Relaxed surfaces of LaIrSb3 (Pbcm)

Miller indices refer to the conventional cell with roughly a = 13.1 Å, b = 6.3 Å, c = 12.5 Å. A slab's termination, or an adsorbate's site, needn't be the most stable one. Unless it was free, the lattice is the bulk crystal's, which may come from another functional.

A (211) slab (24 Ir, 24 La and 72 Sb atoms), relaxed in r2SCAN:
120
Lattice="13.9469 0 0 5.6975 17.3182 0 0 0 28.2229" pbc="T T F"
Sb 5.638 3.564 7.827
Sb 4.731 0.692 8.114
Sb 10.285 7.369 8.333
La 7.729 9.303 8.349
Sb 6.933 12.556 8.256
Sb 13.905 12.922 8.262
Sb 12.132 2.727 8.612
Sb 1.94 3.519 8.556
La 13.272 16.38 8.653
Sb 9.001 3.747 8.914
Sb 16.51 11.866 9.068
Sb 6.259 16.964 9.078
Sb 9.533 11.83 9.228
Ir 11.172 5.158 9.287
Sb 6.127 6.678 9.425
La 8.912 15.143 9.448
Ir 4.051 4.931 9.488
La 3.468 8.471 9.462
Ir 9.851 1.363 9.581
Ir 2.649 1.122 9.804
Ir 13.716 4.37 10.113
Sb 12.592 11.072 10.119
Sb 16.121 16.123 10.136
La 13.019 7.683 10.233
Ir 6.715 4.092 10.258
Sb 5.54 10.922 10.347
Ir 12.437 0.593 10.404
Sb 15.799 5.938 10.54
La 4.84 14.246 10.478
Ir 5.274 0.237 10.756
Sb 7.545 1.648 10.751
Sb 4.375 2.796 10.967
Sb 14.519 2.108 11.105
Sb 11.773 15.019 11.115
La 8.91 6.608 11.296
Sb 15.216 10.179 11.262
Sb 8.276 10.012 11.45
La 14.658 13.44 11.41
Sb 11.714 4.861 11.781
Sb 10.734 2.037 11.966
Sb 8.65 17.098 12.096
Sb 7.596 14.255 12.27
La 4.738 5.725 12.474
Sb 11.078 9.089 12.461
Sb 4.094 9.024 12.587
La 10.403 12.409 12.564
Sb 18.791 17.089 12.841
Sb 7.525 4.076 12.881
Sb 15.032 16.323 12.981
Sb 17.362 13.18 13.249
Sb 6.132 0.219 13.283
Ir 8.412 1.545 13.275
La 14.525 4.848 13.523
Sb 13.85 8.196 13.487
Ir 1.225 1.279 13.558
Sb 6.793 8.102 13.618
La 6.176 11.411 13.637
Ir 12.681 15.034 13.668
Sb 3.343 3.039 13.816
Ir 5.484 14.77 13.928
Ir 11.014 0.673 14.295
Sb 13.156 12.405 14.407
Ir 3.818 0.409 14.555
La 10.323 4.032 14.586
Sb 9.705 7.341 14.605
Sb 2.649 7.247 14.736
La 15.92 10.595 14.7
Ir 15.274 14.164 14.664
Ir 8.087 13.899 14.948
Sb 10.367 15.224 14.939
Sb 13.084 2.263 14.974
Sb 7.165 16.439 15.242
Sb 8.974 11.367 15.342
Sb 17.353 15.672 15.382
Sb 12.404 6.419 15.636
La 6.096 3.034 15.659
La 11.761 9.718 15.749
Sb 5.421 6.354 15.762
Sb 8.903 1.188 15.953
Sb 13.547 15.664 16.127
Sb 5.765 13.407 16.256
Sb 4.785 10.582 16.442
La 1.841 2.003 16.813
Sb 8.222 5.431 16.773
La 7.588 8.835 16.927
Sb 15.23 5.264 16.961
Sb 4.726 0.424 17.108
Sb 15.927 13.335 17.118
Sb 12.124 12.647 17.256
Sb 8.953 13.795 17.471
Ir 11.225 15.206 17.467
La 11.659 1.197 17.745
Sb 14.647 9.506 17.683
Ir 18.009 14.85 17.819
Sb 10.959 4.521 17.875
La 3.48 7.76 17.99
Ir 9.784 11.352 17.964
Sb 3.907 4.371 18.104
Ir 16.729 11.073 18.11
Sb 6.075 16.638 18.087
Ir 13.85 14.321 18.419
Ir 6.648 14.081 18.642
Ir 12.448 10.512 18.735
La 7.587 0.3 18.775
La 13.031 6.972 18.761
Sb 10.372 8.765 18.798
Ir 5.327 10.285 18.936
Sb 6.966 3.613 18.994
Sb 15.937 15.797 19.145
Sb 13.935 3.577 19.154
Sb 7.497 11.697 19.309
Sb 4.367 12.716 19.611
La 8.924 16.382 19.57
Sb 14.559 11.924 19.667
La 8.77 6.14 19.873
Sb 6.214 8.074 19.89
Sb 2.594 2.521 19.96
Sb 9.566 2.887 19.967
Sb 11.768 14.751 20.109
Sb 10.861 11.879 20.396

A (210) slab (24 Ir, 24 La and 72 Sb atoms), relaxed in r2SCAN:
120
Lattice="12.4413 0 0 0 18.2314 0 0 0 29.361" pbc="T T F"
Sb 1.696 0.318 7.992
Sb 4.525 0.318 7.992
Sb 9.331 12.258 8.099
La 3.11 3.329 8.556
La 9.331 3.714 8.693
Sb 6.332 8.364 8.712
Sb 12.33 8.364 8.712
Sb 3.11 12.414 8.712
Sb 3.11 9.512 8.782
Sb 0.031 4.169 9.141
Sb 6.19 4.169 9.141
Ir 7.948 10.419 9.249
Ir 10.714 10.419 9.249
Ir 7.871 6.245 9.537
Ir 10.791 6.245 9.537
La 0.049 13.28 9.468
La 6.172 13.28 9.468
Sb 3.11 6.239 9.809
Sb 1.485 16.433 9.993
Sb 4.735 16.433 9.993
Sb 9.331 8.365 10.109
Sb 7.664 16.319 10.112
Sb 10.998 16.319 10.112
Ir 1.714 8.416 10.836
Ir 4.507 8.416 10.836
La 0.025 1.232 10.85
La 6.196 1.232 10.85
Sb 0.048 10.475 11.138
Sb 6.173 10.475 11.138
Ir 1.669 4.329 11.328
Ir 4.552 4.329 11.328
Sb 9.331 2.047 11.524
Sb 9.331 5.134 11.473
Sb 0.097 6.466 11.476
Sb 6.124 6.466 11.476
Sb 3.11 1.992 11.634
La 3.11 11.34 11.712
La 9.331 11.242 11.867
Sb 7.735 14.299 12.275
Sb 10.927 14.299 12.275
Sb 1.553 14.248 12.402
Sb 4.668 14.248 12.402
La 3.11 17.231 12.96
La 9.331 17.177 13.035
Sb 3.11 8.187 13.15
Sb 9.331 8.263 13.245
Sb 0.013 3.834 13.321
Sb 6.208 3.834 13.321
Sb 3.11 5.226 13.398
Ir 7.807 5.953 13.473
Ir 10.855 5.953 13.473
Sb 6.236 17.981 13.733
Sb 12.426 17.981 13.733
Ir 7.87 1.892 13.938
Ir 10.792 1.892 13.938
La 6.225 9.072 14.065
La 12.437 9.072 14.065
Sb 3.11 1.927 14.626
Sb 1.466 12.135 14.603
Sb 4.754 12.135 14.603
Sb 9.331 4.026 14.735
Sb 7.687 12.049 14.758
Sb 10.975 12.049 14.758
La 0.004 15.112 15.296
La 6.216 15.112 15.296
Ir 1.65 4.061 15.423
Ir 4.571 4.061 15.423
Sb 0.015 6.204 15.628
Sb 6.205 6.204 15.628
Ir 1.586 0 15.888
Ir 4.635 0 15.888
Sb 9.331 0.727 15.963
Sb 6.234 2.119 16.04
Sb 12.428 2.119 16.04
Sb 3.11 15.922 16.116
Sb 9.331 15.997 16.211
La 3.11 7.007 16.326
La 9.331 6.953 16.401
Sb 7.773 9.937 16.959
Sb 10.889 9.937 16.959
Sb 1.514 9.885 17.086
Sb 4.706 9.885 17.086
La 3.11 12.942 17.494
La 9.331 12.844 17.649
Sb 9.331 3.961 17.727
Sb 3.11 3.906 17.837
Sb 3.11 0.819 17.888
Sb 6.317 17.718 17.885
Sb 12.344 17.718 17.885
Ir 7.889 1.624 18.033
Ir 10.773 1.624 18.033
Sb 6.268 13.709 18.223
Sb 12.394 13.709 18.223
La 6.245 4.721 18.511
La 12.417 4.721 18.511
Ir 7.934 15.768 18.525
Ir 10.727 15.768 18.525
Sb 1.443 7.865 19.249
Sb 4.777 7.865 19.249
Sb 3.11 15.819 19.252
Sb 7.706 7.751 19.368
Sb 10.956 7.751 19.368
Sb 9.331 17.945 19.552
Ir 1.65 17.939 19.824
Ir 4.571 17.939 19.824
La 6.27 10.904 19.893
La 12.392 10.904 19.893
Ir 1.728 13.766 20.112
Ir 4.493 13.766 20.112
Sb 6.251 1.784 20.22
Sb 12.411 1.784 20.22
Sb 9.331 11.771 20.649
Sb 9.331 14.672 20.579
Sb 0.111 15.821 20.649
Sb 6.11 15.821 20.649
La 3.11 2.239 20.668
La 9.331 2.624 20.805
Sb 3.11 11.926 21.262
Sb 7.917 5.635 21.369
Sb 10.745 5.635 21.369

A (100) slab (8 Ir, 8 La and 24 Sb atoms), relaxed in r2SCAN with the first 14 atoms held:
40
Lattice="6.3033 0 0 0 12.4413 0 0 0 26.2862" pbc="T T F"
Sb 4.727 0 11.45
Sb 4.727 6.221 11.45
Sb 1.559 3.11 11.64
Sb 1.593 9.331 11.64
Ir 6.056 1.645 13.132
Ir 6.056 4.576 13.132
Ir 3.399 7.865 13.132
Ir 3.399 10.796 13.132
Sb 3.795 3.11 13.65
Sb 5.66 9.331 13.65
Sb 1.576 0 14.117
Sb 1.576 6.221 14.117
Sb 4.727 0 14.752
Sb 4.727 6.221 14.752
Sb 2.972 1.462 7.776
Sb 2.972 4.759 7.776
Sb 0.179 7.683 7.776
Sb 0.179 10.979 7.776
Sb 0.151 1.464 7.948
Sb 0.151 4.756 7.948
Sb 3.001 7.685 7.948
Sb 3.001 10.977 7.948
La 4.612 3.11 10.345
La 4.843 9.331 10.345
La 1.576 0 10.618
La 1.576 6.221 10.618
Sb 0.587 3.11 15.261
Sb 2.565 9.331 15.261
Ir 2.911 1.643 15.751
Ir 2.911 4.578 15.751
Ir 0.241 7.864 15.751
Ir 0.241 10.798 15.751
Sb 1.576 0 17.495
Sb 1.576 6.221 17.495
Sb 4.369 3.11 17.805
Sb 5.086 9.331 17.805
La 4.727 0 17.93
La 4.727 6.221 17.93
La 1.241 3.11 18.223
La 1.911 9.331 18.223

A (110) slab (16 Ir, 16 La and 48 Sb atoms), relaxed in r2SCAN with the first 24 atoms held:
80
Lattice="12.4413 0 0 0 14.601 0 0 0 28.8501" pbc="T T F"
La 9.331 12.059 12.018
Sb 0 7.404 13.141
Sb 6.221 7.404 13.141
Sb 9.331 6.007 13.506
Ir 1.645 5.369 13.639
Ir 4.576 5.369 13.639
La 0 2.183 14.136
La 6.221 2.183 14.136
Sb 3.11 9.646 14.195
Sb 9.331 9.632 14.226
Sb 1.537 13.742 14.349
Sb 4.683 13.742 14.349
Sb 7.758 13.735 14.501
Sb 10.904 13.735 14.501
Sb 3.11 3.244 14.624
Sb 9.331 3.229 14.655
La 0 10.692 14.714
La 6.221 10.692 14.714
Ir 7.865 7.506 15.211
Ir 10.796 7.506 15.211
Sb 3.11 6.868 15.344
Sb 0 5.471 15.709
Sb 6.221 5.471 15.709
La 3.11 0.816 16.832
Sb 9.331 8.889 7.841
Sb 9.331 12.202 8.555
Sb 1.374 1.902 8.698
Sb 4.847 1.902 8.698
Sb 7.697 2.047 8.705
Sb 10.964 2.047 8.705
La 6.342 5.011 8.786
La 12.32 5.011 8.786
Sb 9.331 6.119 8.9
La 6.539 13.597 9.192
La 12.123 13.597 9.192
Ir 7.915 10.203 9.676
Ir 10.747 10.203 9.676
Sb 0.099 8.214 9.916
Sb 6.122 8.214 9.916
La 3.11 3.54 11.238
Ir 7.869 6.486 11.253
Ir 10.793 6.486 11.253
Sb 9.331 8.732 11.301
Sb 0.131 11.097 11.305
Sb 6.09 11.097 11.305
Sb 1.575 0.577 11.435
Sb 4.645 0.577 11.435
La 9.331 3.481 11.356
Sb 3.11 6.786 11.585
Sb 7.817 0.522 11.686
Sb 10.845 0.522 11.686
Sb 0.002 4.43 11.801
Sb 6.218 4.43 11.801
La 3.11 12.084 11.902
Ir 1.685 9.044 11.978
Ir 4.536 9.044 11.978
Ir 7.943 3.863 16.814
Ir 10.719 3.863 16.814
La 9.331 0.743 17.07
Sb 1.463 12.493 17.114
Sb 4.758 12.493 17.114
Sb 9.331 6.156 17.228
Sb 6.252 8.424 17.185
Sb 12.409 8.424 17.185
Sb 7.68 12.397 17.216
Sb 10.982 12.397 17.216
Sb 3.11 4.193 17.433
La 3.11 9.436 17.437
Ir 1.666 6.406 17.522
Ir 4.554 6.406 17.522
La 9.331 9.373 17.535
Sb 6.371 1.886 17.587
Sb 12.291 1.886 17.587
Sb 6.374 4.79 18.901
Sb 12.288 4.79 18.901
Ir 1.7 2.837 19.081
Ir 4.521 2.837 19.081
Sb 3.11 6.918 19.742
Sb 3.11 1.131 20.388
Sb 3.11 4.237 20.958

A (101) slab (16 Ir, 16 La and 48 Sb atoms), relaxed in r2SCAN:
80
Lattice="6.3033 0 0 0 18.1175 0 0 0 34.1515" pbc="T T F"
Sb 1.818 2.212 7.539
Sb 2.048 5.881 8.249
Ir 0.289 3.993 8.436
La 4.777 1.317 8.562
Sb 0.11 16.49 9.203
Sb 3.06 16.536 9.164
Sb 4.424 4.676 9.713
La 4.652 13.633 9.947
Ir 0.147 6.37 10.014
Sb 1.58 8.737 9.999
Sb 4.744 8.379 10.349
Sb 1.53 12.634 10.521
La 1.592 3.402 10.786
Ir 6.104 10.576 10.76
Sb 0.057 0.395 11.349
Sb 3.227 0.378 11.371
Sb 3.839 11.214 11.99
La 1.598 15.602 12.127
Sb 1.538 6.44 12.248
Ir 2.913 8.723 12.417
Ir 6.109 12.66 12.716
Sb 4.745 14.995 12.784
La 4.68 5.693 12.945
Sb 0.686 10.111 13.135
Sb 3.242 2.68 13.717
Sb 6.274 2.738 13.697
La 4.87 17.88 14.32
Sb 4.718 8.633 14.472
Ir 2.972 10.733 14.522
Sb 1.626 13.036 14.605
Sb 4.774 12.588 15.028
Ir 3.428 14.887 15.135
Sb 1.619 16.988 15.15
La 1.459 7.733 15.333
Sb 3.103 4.819 15.877
Sb 6.243 4.779 15.919
Sb 5.698 15.52 16.534
La 1.591 1.852 16.614
Sb 1.599 10.639 16.85
Ir 0.282 12.997 16.909
Ir 3.434 16.905 17.243
Sb 4.751 1.145 17.302
La 4.743 9.932 17.538
Sb 2.547 14.381 17.618
Sb 3.091 7.005 18.232
Sb 6.255 6.966 18.275
La 4.61 4.052 18.819
Sb 4.771 12.914 19.002
Ir 0.276 15.015 19.017
Sb 1.623 17.314 19.123
Sb 4.777 16.866 19.547
Ir 6.124 1.051 19.63
Sb 1.566 3.151 19.679
La 1.718 12.022 19.832
Sb 0.09 9.104 20.434
Sb 3.122 9.046 20.454
Sb 3.837 1.674 21.016
La 1.529 6.091 21.206
Sb 1.593 14.907 21.367
Ir 2.957 17.242 21.436
Ir 6.065 3.062 21.734
Sb 4.69 5.345 21.903
La 4.75 14.3 22.024
Sb 0.687 0.571 22.162
Sb 0.075 11.407 22.781
Sb 3.209 11.39 22.803
Ir 2.953 1.209 23.392
La 4.744 8.382 23.365
Sb 4.682 17.267 23.63
Sb 1.592 3.406 23.802
Ir 3.299 5.415 24.137
Sb 4.732 3.048 24.153
La 1.5 16.269 24.205
Sb 1.272 7.108 24.439
Sb 3.261 13.412 24.949
Sb 6.212 13.366 24.988
La 1.625 10.468 25.59
Ir 3.441 7.792 25.716
Sb 5.2 5.903 25.903
Sb 4.97 9.572 26.613

A (111) slab (16 Ir, 16 La and 48 Sb atoms), relaxed in r2SCAN with the first 30 atoms held:
80
Lattice="13.9469 0 0 2.8487 14.3204 0 0 0 25.7404" pbc="T T F"
Sb 4.04 2.42 10.97
La 6.129 5.048 11.393
Sb 7.19 10.3 11.358
Sb 14.593 12.481 11.368
Ir 15.292 7.981 11.472
Sb 10.386 9.061 11.453
Sb 3.413 9.645 11.702
Sb 13.168 6.237 11.759
Ir 8.095 7.808 11.878
La 7.553 13.567 11.974
Sb 13.883 1.911 12.162
Sb 6.846 1.862 12.277
Sb 13.582 9.85 12.414
La 1.988 4.605 12.607
Sb 10.386 12.098 12.749
Sb 8.962 5.504 12.991
La 3.413 12.997 13.133
Sb 5.766 7.753 13.327
Sb 9.652 1.42 13.463
Sb 2.615 1.371 13.578
La 11.795 4.035 13.767
Ir 11.253 9.794 13.863
Sb 1.988 7.957 14.038
Sb 6.179 11.365 13.982
Sb 8.962 8.541 14.288
Ir 4.056 9.621 14.268
La 13.219 12.554 14.347
Sb 4.755 5.121 14.373
Sb 12.157 7.302 14.383
Sb 12.459 0.862 14.771
Sb 11.652 7.93 7.92
Sb 8.442 10.072 8.113
La 3.51 0.844 8.264
Sb 12.456 3.486 8.324
Sb 5.37 3.51 8.606
La 14.473 6.314 8.715
Sb 4.829 10.214 8.83
Sb 8.928 13.5 8.8
Sb 11.78 10.659 8.928
Sb 15.072 9.486 8.982
Ir 14.021 11.912 9.032
La 13 0.27 9.212
Sb 7.538 7.471 9.225
Ir 6.878 11.899 9.329
Sb 1.213 3.087 9.454
Sb 8.031 2.887 9.736
La 10.29 5.724 10.036
Ir 2.679 11.444 9.982
Sb 4.697 13.155 10.039
Sb 3.41 6.701 10.262
Ir 12.747 8.469 10.329
Ir 9.528 11.258 10.263
La 11.718 13.975 10.419
Sb 11.126 2.495 10.73
Ir 5.492 8.318 10.756
Sb 5.373 0.787 15.011
Ir 13.855 9.284 14.984
La 7.629 3.627 15.321
Ir 6.6 9.133 15.411
Ir 9.819 6.344 15.478
Sb 15.938 10.902 15.478
Sb 14.651 4.447 15.702
La 9.058 11.878 15.704
Ir 2.721 6.158 15.759
Sb 8.468 0.394 16.004
Sb 1.339 0.195 16.286
Ir 12.47 5.703 16.412
La 3.499 3.012 16.529
Sb 11.809 10.132 16.515
Ir 5.327 5.69 16.708
Sb 7.567 6.943 16.813
Sb 4.276 8.116 16.758
Sb 10.419 4.102 16.941
Sb 14.519 7.388 16.911
La 4.875 11.288 17.025
Sb 13.978 14.092 17.134
Sb 6.891 14.116 17.417
La 12.989 2.438 17.477
Sb 10.905 7.53 17.627
Sb 7.696 9.672 17.82

A (102) slab (16 Ir, 16 La and 48 Sb atoms), relaxed in r2SCAN:
80
Lattice="6.3033 0 0 0 29.1311 0 0 0 26.2191" pbc="T T F"
Sb 0.866 0.866 7.876
Sb 2.285 15.431 7.876
Ir 6.184 3.224 8.481
Ir 3.271 17.789 8.481
Sb 4.626 13.634 8.629
Sb 4.829 28.2 8.629
La 1.553 6.057 8.796
Sb 0.204 9.308 8.836
La 1.599 20.622 8.796
Sb 2.948 23.874 8.836
Sb 4.663 5.319 8.88
Sb 3.069 9.244 8.897
Sb 4.792 19.884 8.88
Sb 0.083 23.809 8.897
La 1.666 12.352 9.174
La 1.486 26.917 9.174
Ir 2.945 0.663 9.575
Ir 0.207 15.228 9.575
Sb 1.643 2.85 10.26
Sb 1.509 17.416 10.26
Sb 4.75 2.343 10.459
Sb 4.705 16.909 10.459
Ir 3.414 4.534 11.203
Ir 6.04 19.1 11.203
La 4.827 7.585 11.255
La 4.628 22.15 11.255
Sb 3.248 10.527 11.606
Sb 0.02 10.595 11.571
Sb 6.207 25.092 11.606
Sb 3.132 25.16 11.571
Sb 1.601 14.483 11.682
Sb 1.55 29.049 11.682
Sb 1.576 6.555 11.923
Sb 1.576 21.121 11.923
La 4.733 13.589 12.023
La 4.722 28.155 12.023
Ir 0.236 2.18 12.392
Ir 2.915 16.746 12.392
Sb 5.677 4.69 12.75
Sb 3.778 19.256 12.75
Sb 2.525 3.28 13.469
Sb 0.627 17.845 13.469
Ir 3.388 5.79 13.827
Ir 6.067 20.355 13.827
La 1.57 8.946 14.196
La 1.581 23.512 14.196
Sb 4.728 1.415 14.296
Sb 4.727 15.981 14.296
Sb 4.702 8.052 14.537
Sb 4.753 22.618 14.537
Sb 6.284 11.941 14.648
Sb 3.056 12.009 14.613
Sb 3.171 26.506 14.648
Sb 0.096 26.575 14.613
La 1.675 0.386 14.964
Ir 0.263 3.436 15.016
La 1.476 14.951 14.964
Ir 2.889 18.002 15.016
Sb 1.599 5.627 15.76
Sb 1.553 20.193 15.76
Sb 4.794 5.12 15.959
Sb 4.661 19.686 15.959
Ir 6.096 7.307 16.644
Ir 3.359 21.873 16.644
La 4.637 10.184 17.045
La 4.818 24.75 17.045
Sb 1.512 2.651 17.339
Sb 3.234 13.292 17.322
Sb 1.64 17.217 17.339
Sb 6.221 27.857 17.322
La 4.705 1.914 17.423
Sb 6.099 13.228 17.383
La 4.75 16.479 17.423
Sb 3.355 27.793 17.383
Sb 1.677 8.901 17.59
Sb 1.475 23.467 17.59
Ir 3.032 4.746 17.738
Ir 0.119 19.312 17.738
Sb 4.018 7.104 18.343
Sb 5.437 21.67 18.343

A (201) slab (16 Ir, 16 La and 48 Sb atoms), relaxed in r2SCAN:
80
Lattice="6.3033 0 0 0 28.1531 0 0 0 26.4006" pbc="T T F"
Sb 2.079 18.768 7.755
Sb 1.476 25.875 7.814
Sb 3.059 6.379 8.143
Sb 0.233 6.47 8.076
Sb 1.451 14.792 8.141
La 1.533 11.697 8.392
Ir 0.269 17.096 8.532
Sb 1.611 22.126 8.53
La 1.594 0.843 8.616
Ir 6.083 24.072 8.72
Sb 4.741 0.74 9.03
Sb 4.723 21.86 8.975
Sb 3.324 9.018 9.224
Ir 0.199 19.878 9.249
Sb 6.213 9.017 9.36
La 4.719 14.702 9.464
Sb 3.822 25.187 9.519
Sb 4.458 18.178 9.559
La 4.891 4.004 9.689
Ir 6.147 26.696 9.861
Sb 1.626 3.392 10.673
Ir 2.942 22.89 10.847
La 1.538 17.32 10.893
Sb 6.217 12.048 11.099
Sb 3.216 12.089 11.056
Sb 0.717 24.397 11.066
La 1.62 6.657 11.164
Ir 3.418 1.372 11.352
Sb 1.546 20.675 11.367
Sb 1.636 27.592 11.583
Sb 4.795 6.228 11.976
Sb 4.786 27.36 12.049
Ir 3.014 25.411 12.179
La 4.689 20.154 12.272
Sb 5.706 2.419 12.497
La 4.634 9.432 12.475
Sb 3.168 14.743 12.482
Sb 6.271 14.738 12.471
Ir 3.441 3.988 12.67
Sb 4.759 23.417 12.796
Sb 1.607 8.907 13.605
Ir 0.29 0.184 13.73
Sb 2.555 1.752 13.904
Sb 0.016 17.582 13.919
Sb 3.12 17.586 13.93
La 1.483 22.892 13.926
La 1.537 12.17 14.129
Ir 6.165 6.913 14.221
Sb 1.634 4.964 14.351
Sb 1.644 26.096 14.424
Sb 4.788 4.732 14.817
Ir 0.267 2.799 15.048
Sb 4.698 11.65 15.034
La 4.771 25.667 15.236
Sb 3.869 7.927 15.335
Sb 0.065 20.236 15.345
Sb 3.066 20.276 15.301
La 4.69 15.005 15.508
Ir 6.094 9.435 15.553
Sb 4.778 0.78 15.727
Ir 2.995 5.629 16.54
La 1.739 0.167 16.712
Sb 1.306 14.147 16.841
Sb 0.671 7.137 16.882
La 1.567 17.622 16.937
Sb 3.061 23.307 17.041
Ir 3.351 12.447 17.152
Sb 0.172 23.307 17.177
Sb 1.589 3.431 17.371
Sb 1.572 10.464 17.426
Ir 2.932 8.252 17.68
La 4.746 3.328 17.784
Sb 4.763 10.199 17.87
Ir 3.42 15.228 17.869
La 4.685 20.628 18.009
Sb 4.603 17.533 18.26
Sb 3.385 25.854 18.324
Sb 6.211 25.945 18.258
Sb 4.628 6.449 18.586
Sb 5.231 13.556 18.646

A (011) slab (16 Ir, 16 La and 48 Sb atoms), relaxed in r2SCAN:
80
Lattice="13.1704 0 0 0 13.9469 0 0 0 26.8548" pbc="T T F"
Sb 10.474 6.616 7.883
La 3.922 6.398 8.242
Sb 0.763 7.025 8.506
Sb 7.149 1.576 8.637
Sb 6.399 8.64 8.715
Ir 11.861 8.591 8.942
Sb 13.043 3.732 9.023
Sb 10.334 10.682 8.961
Sb 0.34 10.67 9.149
Sb 2.891 3.551 9.162
La 9.553 3.809 9.254
La 3.722 10.574 9.473
Sb 0.885 0.199 9.764
Ir 11.778 12.71 9.792
Sb 6.547 12.508 9.882
Ir 11.919 1.662 10.028
Sb 6.61 5.76 9.981
Sb 9.656 0.519 10.125
Ir 12.03 5.988 10.077
La 4.06 0.801 10.532
La 9.126 7.892 10.582
Sb 2.74 7.783 10.702
Sb 6.624 2.896 11.122
Ir 1.333 2.644 11.222
Sb 6.375 9.911 11.338
Sb 12.415 8.27 11.444
Ir 1.307 9.964 11.652
La 9.15 11.897 11.934
La 3.943 4.942 12.026
Sb 0.347 4.963 12.003
Sb 10.273 5.145 12.023
Sb 12.86 12.013 12.002
Sb 3.017 12.009 12.165
Ir 1.355 0.104 12.516
Sb 12.373 1.805 12.532
Sb 6.543 0.005 12.564
Sb 6.519 7.001 12.711
Ir 1.301 7.271 12.938
La 9.166 2.185 13.182
Sb 2.828 2.208 13.415
Sb 10.342 9.187 13.44
La 4.005 9.21 13.672
Ir 11.869 4.124 13.917
Sb 6.651 4.394 14.144
Sb 0.797 9.589 14.323
Ir 11.815 11.291 14.338
Sb 6.627 11.39 14.291
Sb 10.154 13.332 14.689
Sb 2.897 6.25 14.832
La 9.227 6.453 14.829
Sb 12.823 6.432 14.852
Sb 0.31 13.329 14.853
La 4.02 13.445 14.921
Ir 11.863 1.431 15.203
Sb 0.755 3.125 15.41
Sb 6.795 1.484 15.517
Ir 11.837 8.751 15.633
Sb 6.546 8.499 15.733
Sb 10.43 3.612 16.153
La 4.045 3.503 16.273
La 9.111 10.594 16.323
Sb 3.514 10.876 16.729
Ir 1.141 5.407 16.778
Ir 1.251 9.733 16.827
Sb 6.561 5.635 16.874
Sb 6.624 12.834 16.973
Sb 12.286 11.196 17.091
Ir 1.393 12.632 17.063
La 9.448 0.821 17.381
La 3.617 7.586 17.601
Sb 12.831 0.724 17.706
Sb 10.28 7.844 17.693
Sb 0.128 7.663 17.832
Sb 2.837 0.713 17.894
Ir 1.31 2.804 17.913
Sb 6.771 2.755 18.14
Sb 6.021 9.819 18.217
Sb 12.408 4.37 18.349
La 9.249 4.997 18.613
Sb 2.696 4.779 18.971
